Relaxed crystal structures

CaThNi4 (P6/mmm), relaxed in r2SCAN:
{"group": "P6/mmm", "cell": {"a": 3.994, "c": 7.888}, "sites": [["Th", "1a", 0, 0, 0], ["Ca", "1b", 0, 0, 0.5], ["Ni", "4h", "1/3", "2/3", 0.2356]]}

YThNi4 (P4/nmm), relaxed in r2SCAN:
{"group": "P4/nmm", "origin": 2, "cell": {"a": 3.915, "c": 13.325}, "sites": [["Y", "2c", 0.25, 0.25, 0.9139], ["Th", "2c", 0.25, 0.25, 0.604], ["Ni", "2c", 0.25, 0.25, 0.138], ["Ni", "2c", 0.25, 0.25, 0.3629], ["Ni", "4f", 0.75, 0.25, 0.2413]]}

Y2Th2Ni8H (P-4m2), no spin, relaxed in r2SCAN:
{"group": "P-4m2", "cell": {"a": 3.91, "c": 13.509}, "sites": [["H", "1a", 0, 0, 0], ["Y", "2g", 0, 0.5, 0.9145], ["Th", "2g", 0, 0.5, 0.6018], ["Ni", "2g", 0, 0.5, 0.1485], ["Ni", "2g", 0, 0.5, 0.3654], ["Ni", "2e", 0, 0, 0.2478], ["Ni", "2f", 0.5, 0.5, 0.2458]]}

LaYNi4 (P4/nmm), relaxed in r2SCAN:
{"group": "P4/nmm", "origin": 2, "cell": {"a": 3.994, "c": 13.181}, "sites": [["Y", "2c", 0.25, 0.25, 0.9144], ["La", "2c", 0.25, 0.25, 0.6023], ["Ni", "2c", 0.25, 0.25, 0.1375], ["Ni", "2c", 0.25, 0.25, 0.3424], ["Ni", "4f", 0.75, 0.25, 0.2362]]}

LaThNi4 (P4/nmm), relaxed in r2SCAN:
{"group": "P4/nmm", "origin": 2, "cell": {"a": 3.953, "c": 13.824}, "sites": [["Th", "2c", 0.25, 0.25, 0.9018], ["La", "2c", 0.25, 0.25, 0.5992], ["Ni", "2c", 0.25, 0.25, 0.1307], ["Ni", "2c", 0.25, 0.25, 0.3485], ["Ni", "4f", 0.75, 0.25, 0.244]]}

LaThNi4 (P4/nmm), relaxed in PBEsol:
{"group": "P4/nmm", "origin": 2, "cell": {"a": 3.913, "c": 13.59}, "sites": [["Th", "2c", 0.25, 0.25, 0.9025], ["La", "2c", 0.25, 0.25, 0.5969], ["Ni", "2c", 0.25, 0.25, 0.1286], ["Ni", "2c", 0.25, 0.25, 0.354], ["Ni", "4f", 0.75, 0.25, 0.245]]}

AcThNi4 (P4/nmm), relaxed in r2SCAN:
{"group": "P4/nmm", "origin": 2, "cell": {"a": 4.004, "c": 14.166}, "sites": [["Th", "2c", 0.25, 0.25, 0.9059], ["Ac", "2c", 0.25, 0.25, 0.6069], ["Ni", "2c", 0.25, 0.25, 0.1265], ["Ni", "2c", 0.25, 0.25, 0.3326], ["Ni", "4f", 0.75, 0.25, 0.2334]]}

LaThNi4 (Cmmm), relaxed in r2SCAN:
{"group": "Cmmm", "cell": {"a": 13.821, "b": 5.628, "c": 5.531}, "sites": [["Th", "4g", 0.3554, 0, 0], ["La", "4h", 0.1588, 0, 0.5], ["Ni", "4g", 0.1266, 0, 0], ["Ni", "4h", 0.4085, 0, 0.5], ["Ni", "8n", 0, 0.2253, 0.2363]]}

LaThNi4 (F-43m), relaxed in r2SCAN:
{"group": "F-43m", "cell": {"a": 7.289}, "sites": [["La", "4a", 0, 0, 0], ["Th", "4c", 0.25, 0.25, 0.25], ["Ni", "16e", 0.6243, 0.6243, 0.6243]]}
